Relaxed structures from a DFT study of interstitial F in amorphous In-Ga-Zn oxide (In:Ga:Zn = 2:2:1)

They can include metastable forms and reference structures, such as a clean host or a free molecule. Learned potentials proposed many of the starting structures, and made any amorphous part.

A periodic cell (FGa28In28O98Zn14, charge -1), relaxed in r2SCAN:
169
Lattice="12.8194 0 0 0 12.8194 0 0 0 12.8194" pbc="T T T"
Zn 3.678 11.802 0.093
O 5.226 2.553 0.389
O 10.863 2.31 0.529
Ga 11.994 5.226 0.637
In 1.404 9.774 0.628
O 3.473 9.869 0.582
O 0.473 6.58 0.727
O 5.399 12.655 0.697
O 10.647 6.494 0.889
O 7.863 7.647 0.856
O 12.25 9.411 0.895
Zn 9.042 9.361 1.022
In 0.309 0.124 1.14
O 7.944 4.009 1.137
Ga 6.626 11.313 1.137
O 2.587 4.1 1.154
In 2.523 6.261 1.387
O 11.197 11.96 1.378
Ga 11.711 7.797 1.642
O 2.142 11.89 1.577
In 9.251 0.308 1.673
In 8.785 5.903 1.705
O 3.232 1.612 1.842
O 8.335 11.243 1.898
Ga 5.242 1.322 2.003
O 5.773 10.109 2.135
O 7.119 1.333 2.242
O 11.974 4.342 2.208
O 2.144 8.371 2.209
O 4.881 7.611 2.262
Zn 6.679 8.348 2.318
Ga 4.045 9.255 2.278
Ga 11.455 2.567 2.392
O 10.282 8.84 2.436
O 0.132 1.493 2.621
Ga 3.178 3.447 2.789
Zn 11.327 10.563 2.821
Ga 2.842 0.088 2.922
O 9.918 1.658 2.998
In 7.258 3.239 3.053
O 5.064 2.988 3.225
O 7.055 5.529 3.242
O 3.347 5.466 3.256
O 12.424 7.309 3.34
O 4.623 0.085 3.421
Zn 5.25 6.195 3.521
O 9.764 6.029 3.59
Ga 0.987 8.491 3.675
O 7.805 8.817 3.847
O 0.291 10.189 3.768
Zn 8.267 10.725 3.855
O 3.822 10.066 4.025
In 11.885 5.262 4.144
O 2.536 2.669 4.377
O 11.678 3.016 4.394
In 9.852 8.038 4.355
O 10.133 10.776 4.382
O 1.844 12.756 4.421
O 8.629 3.711 4.512
O 6.872 11.736 4.648
In 0.504 1.617 4.741
Ga 8.186 5.515 4.85
Ga 2.528 6.077 4.84
Ga 5.063 11.351 4.82
In 4.707 1.826 4.994
O 1.011 5.115 5.047
O 2.176 7.899 4.966
In 9.896 2.173 5.064
Ga 0.783 11.401 5.081
O 5.207 7.309 5.171
O 12.212 12.631 5.311
Ga 3.973 8.727 5.387
O 6.795 1.853 5.466
O 9.255 0.323 5.788
O 8.533 7.06 5.78
In 7.002 8.509 5.848
Ga 10.607 11.873 5.796
Ga 7.374 0.155 5.891
O 11.134 8.377 5.972
O 4.601 12.753 5.959
O 6.83 4.868 6.069
O 3.56 5.288 6.125
O 11.165 5.439 6.074
O 5.335 9.871 6.15
In 2.136 3.689 6.325
O 1.404 10.541 6.586
O 0.309 2.64 6.652
Zn 7.603 3.248 6.653
O 8.372 9.871 6.726
O 3.869 2.448 6.831
O 9.728 3.017 7.021
Zn 11.594 3.822 7.016
In 5.328 5.892 6.989
O 3.389 8.333 7.14
Ga 10.058 9.316 7.154
O 10.993 10.904 7.325
O 1.872 0.46 7.36
Ga 3.728 0.544 7.433
Ga 1.686 8.883 7.436
In 11.573 6.846 7.489
O 7.027 12.536 7.624
O 6.414 7.534 7.782
Ga 1.799 11.586 8.229
Zn 0.338 1.397 8.274
O 0.339 7.971 8.298
Zn 7.835 10.89 8.305
O 11.269 0.816 8.351
O 2.26 4.139 8.351
O 9.948 7.944 8.444
In 4.905 8.971 8.417
O 7.313 2.666 8.521
O 3.67 11.762 8.544
O 11.991 4.991 8.709
In 9.646 1.977 8.813
Zn 8.057 7.09 8.799
In 4.011 3.192 8.922
Ga 6.76 0.897 9.005
O 4.737 1.247 8.955
O 5.417 4.793 8.955
O 1.912 9.863 9.043
O 8.567 5.241 9.288
O 6.348 10.107 9.293
In 11.302 11.772 9.277
Ga 0.853 4.417 9.51
O 0.594 12.313 9.459
O 9.315 10.686 9.593
Ga 7.106 4.19 9.683
O 8.47 0.619 9.789
O 4.096 7.639 9.844
O 0.448 2.629 9.855
Ga 0.554 9.037 9.961
Ga 4.277 12.443 10.152
In 10.519 5.263 10.354
O 11.876 9.963 10.394
O 1.672 5.669 10.544
In 10.07 8.753 10.518
O 6.093 12.773 10.55
O 10.21 3.037 10.554
O 8.216 7.78 10.661
In 3.881 5.72 10.769
O 11.461 7.123 10.764
O 3.74 3.597 10.978
Zn 1.292 0.027 11.128
Ga 6.122 10.258 11.082
O 4.311 10.797 11.135
In 8.919 11.99 11.245
O 7.179 3.106 11.252
O 10.983 12.46 11.344
O 3.216 0.426 11.513
In 12.059 2.426 11.541
Zn 0.477 6.771 11.532
O 1.446 8.619 11.542
In 3.675 8.653 11.615
O 6.112 5.729 11.652
O 12.094 4.538 11.796
Ga 6.997 7.328 11.947
O 5.792 8.696 11.994
In 6.419 1.219 12.127
F 9.214 5.123 12.065
O 7.309 11.014 12.239
O 9.893 10.026 12.28
In 9.065 2.962 12.378
Ga 11.535 10.921 12.401
O 0.539 11.459 12.394
O 0.929 1.515 12.454
O 3.503 6.767 12.53
O 8.448 0.859 12.623
In 2.98 2.477 12.603
Zn 6.235 4.182 12.725

A periodic cell (FGa28In28O98Zn14, charge -1), relaxed in HSE06:
169
Lattice="12.8194 0 0 0 12.8194 0 0 0 12.8194" pbc="T T T"
Zn 3.677 11.814 0.104
O 5.237 2.552 0.376
O 10.879 2.356 0.509
Ga 11.985 5.234 0.649
In 1.39 9.754 0.611
O 3.446 9.871 0.582
O 0.471 6.576 0.733
O 5.411 12.661 0.699
O 10.647 6.498 0.916
O 7.862 7.639 0.86
O 12.255 9.412 0.95
Zn 9.066 9.331 1.031
In 0.316 0.128 1.139
O 7.961 4.021 1.125
Ga 6.631 11.313 1.12
O 2.604 4.101 1.152
In 2.506 6.256 1.397
O 11.199 11.967 1.382
O 2.144 11.917 1.575
In 9.241 0.304 1.677
In 8.785 5.904 1.709
Ga 11.717 7.791 1.673
O 3.24 1.623 1.831
O 8.33 11.252 1.892
Ga 5.242 1.325 2.002
O 5.769 10.105 2.094
O 7.116 1.35 2.235
O 11.978 4.345 2.216
O 2.141 8.372 2.208
O 4.88 7.62 2.274
Zn 6.673 8.355 2.316
Ga 4.042 9.258 2.273
Ga 11.457 2.571 2.379
O 10.285 8.826 2.469
O 0.122 1.49 2.615
Ga 3.185 3.444 2.787
Zn 11.337 10.555 2.842
Ga 2.842 0.108 2.922
O 9.928 1.654 2.975
In 7.246 3.252 3.02
O 5.064 2.985 3.232
O 7.047 5.516 3.229
O 3.338 5.467 3.252
O 12.45 7.295 3.349
O 4.618 0.11 3.425
Zn 5.24 6.196 3.517
O 9.754 6.012 3.588
Ga 1.001 8.492 3.68
O 0.298 10.181 3.799
O 7.801 8.815 3.853
Zn 8.263 10.722 3.853
O 3.845 10.057 4.027
In 11.911 5.256 4.146
O 2.529 2.666 4.363
O 11.67 3.012 4.388
In 9.827 8.007 4.362
O 10.126 10.815 4.375
O 1.828 12.766 4.407
O 8.602 3.685 4.494
In 0.495 1.62 4.732
O 6.866 11.733 4.659
Ga 8.17 5.493 4.832
Ga 2.536 6.07 4.846
Ga 5.067 11.335 4.852
In 4.712 1.805 4.991
In 9.891 2.177 5.041
O 1.029 5.102 5.044
O 2.196 7.89 4.96
Ga 0.789 11.411 5.092
O 5.21 7.293 5.179
O 12.218 12.636 5.32
Ga 3.984 8.714 5.388
O 6.777 1.83 5.485
O 9.258 0.338 5.773
O 8.508 7.037 5.76
In 6.997 8.49 5.846
Ga 10.609 11.887 5.793
Ga 7.383 0.147 5.896
O 11.099 8.376 5.963
O 4.574 12.739 5.962
O 6.836 4.846 6.059
O 3.564 5.284 6.132
O 11.202 5.462 6.065
O 5.348 9.848 6.142
In 2.147 3.675 6.313
O 0.316 2.644 6.633
Zn 7.608 3.224 6.637
O 1.403 10.557 6.599
O 8.352 9.838 6.74
O 3.87 2.442 6.814
O 9.749 2.996 7.01
Zn 11.596 3.833 7.002
In 5.344 5.856 6.975
O 3.394 8.351 7.145
Ga 10.046 9.32 7.154
O 10.96 10.914 7.323
O 1.868 0.469 7.375
Ga 3.722 0.557 7.439
Ga 1.698 8.905 7.444
In 11.582 6.865 7.481
O 7.043 12.534 7.63
O 6.411 7.496 7.78
Ga 1.797 11.602 8.243
Zn 0.327 1.402 8.27
O 2.267 4.12 8.336
O 0.348 7.981 8.28
Zn 7.811 10.866 8.308
O 11.265 0.802 8.375
O 9.957 7.943 8.439
In 4.918 8.897 8.436
O 7.349 2.651 8.511
O 3.652 11.805 8.574
O 11.997 5.011 8.698
In 9.658 1.972 8.814
Zn 8.07 7.081 8.807
O 4.749 1.274 8.947
In 4.015 3.204 8.922
O 5.448 4.761 8.932
Ga 6.765 0.898 9.002
O 1.913 9.873 9.046
O 8.578 5.234 9.296
O 6.312 10.091 9.292
In 11.299 11.758 9.282
Ga 0.861 4.428 9.481
O 0.585 12.308 9.47
O 9.299 10.681 9.6
Ga 7.128 4.164 9.656
O 8.471 0.633 9.797
O 0.437 2.652 9.847
O 4.087 7.625 9.876
Ga 0.554 9.044 9.949
Ga 4.276 12.467 10.169
In 10.531 5.263 10.342
O 11.866 9.949 10.353
O 10.229 3.041 10.546
O 1.67 5.674 10.524
In 10.071 8.752 10.516
O 6.085 12.809 10.555
O 8.215 7.783 10.664
In 3.856 5.723 10.813
O 11.445 7.118 10.761
O 3.723 3.612 10.974
Zn 1.28 0.022 11.139
Ga 6.11 10.268 11.079
O 7.197 3.113 11.247
O 4.312 10.817 11.154
In 8.912 11.997 11.228
O 10.959 12.425 11.346
O 3.206 0.442 11.519
In 12.085 2.478 11.545
Zn 0.468 6.759 11.53
O 1.437 8.621 11.532
In 3.676 8.66 11.63
O 6.078 5.754 11.684
O 12.1 4.57 11.802
Ga 6.99 7.336 11.945
O 5.789 8.706 11.986
In 6.44 1.225 12.139
F 9.24 5.118 12.057
O 7.309 11.034 12.216
O 9.911 9.992 12.291
In 9.08 2.965 12.363
Ga 11.509 10.942 12.441
O 0.518 11.448 12.411
O 0.919 1.519 12.453
O 3.469 6.785 12.547
O 8.461 0.87 12.631
In 2.994 2.481 12.603
Zn 6.255 4.186 12.713
